Relaxed crystal structures

Na2CdGeO4 (I-4), relaxed in r2SCAN:
{"group": "I-4", "cell": {"a": 5.131, "c": 8.813}, "sites": [["Na", "2a", 0, 0, 0], ["Na", "2c", 0, 0.5, 0.25], ["Cd", "2b", 0, 0, 0.5], ["Ge", "2d", 0, 0.5, 0.75], ["O", "8g", 0.1964, 0.2903, 0.6399]]}

CsNaTiO3 (Cmcm), relaxed in r2SCAN:
{"group": "Cmcm", "cell": {"a": 6.008, "b": 11.204, "c": 5.627}, "sites": [["Cs", "4c", 0, 0.7318, 0.25], ["Na", "4c", 0, 0.4264, 0.25], ["Ti", "4c", 0, 0.0484, 0.25], ["O", "4c", 0, 0.2046, 0.25], ["O", "8e", 0.2115, 0, 0]]}

RbNaTiO3 (Cmcm), relaxed in r2SCAN:
{"group": "Cmcm", "cell": {"a": 5.882, "b": 10.952, "c": 5.542}, "sites": [["Rb", "4c", 0, 0.7323, 0.25], ["Na", "4c", 0, 0.4246, 0.25], ["Ti", "4c", 0, 0.0518, 0.25], ["O", "4c", 0, 0.212, 0.25], ["O", "8e", 0.2148, 0, 0]]}

KNaTi2O5 (Cmme), relaxed in r2SCAN:
{"group": "Cmme", "cell": {"a": 9.739, "b": 9.493, "c": 5.608}, "sites": [["Na", "4d", 0, 0, 0.5], ["K", "4f", 0.25, 0.25, 0.5], ["Ti", "4a", 0.25, 0, 0], ["Ti", "4g", 0, 0.25, 0.0686], ["O", "16o", 0.1351, 0.1074, 0.1796], ["O", "4g", 0, 0.25, 0.7622]]}

Na2Al2Ti3O9 (P-3m1), relaxed in r2SCAN:
{"group": "P-3m1", "cell": {"a": 5.821, "c": 6.713}, "sites": [["Na", "2d", "1/3", "2/3", 0.4356], ["Al", "2c", 0, 0, 0.2488], ["Ti", "3e", 0.5, 0, 0], ["O", "1b", 0, 0, 0.5], ["O", "2d", "1/3", "2/3", 0.8342], ["O", "6i", 0.1681, 0.8319, 0.1679]]}

Na2Al2Ti3O9 (P-3m1), no spin, relaxed in r2SCAN:
{"group": "P-3m1", "cell": {"a": 5.802, "c": 6.733}, "sites": [["Na", "2d", "1/3", "2/3", 0.4338], ["Al", "2c", 0, 0, 0.2493], ["Ti", "3e", 0.5, 0, 0], ["O", "1b", 0, 0, 0.5], ["O", "2d", "1/3", "2/3", 0.8347], ["O", "6i", 0.1684, 0.8316, 0.1684]]}

NaTiO(AsO4) (Cmme), relaxed in r2SCAN:
{"group": "Cmme", "cell": {"a": 9.265, "b": 9.246, "c": 5.284}, "sites": [["Na", "4d", 0, 0, 0.5], ["As", "4a", 0.25, 0, 0], ["Ti", "4g", 0, 0.25, 0.0745], ["O", "16o", 0.1446, 0.1029, 0.187], ["O", "4g", 0, 0.25, 0.7616]]}

KNaTi2O5 (Cm), relaxed in r2SCAN:
{"group": "Cm", "cell": {"a": 11.859, "b": 3.65, "c": 6.179, "beta": 94.83}, "sites": [["K", "2a", 0.38, 0, 0.12], ["Na", "2a", 0.6125, 0, 0.9019], ["Ti", "2a", 0.0898, 0, 0.3969], ["Ti", "2a", 0.7948, 0, 0.5698], ["O", "2a", -0.0599, 0, 0.4705], ["O", "2a", 0.0755, 0, 0.1152], ["O", "2a", 0.8012, 0, 0.8472], ["O", "2a", 0.2611, 0, 0.4701], ["O", "2a", 0.6192, 0, 0.5024]]}
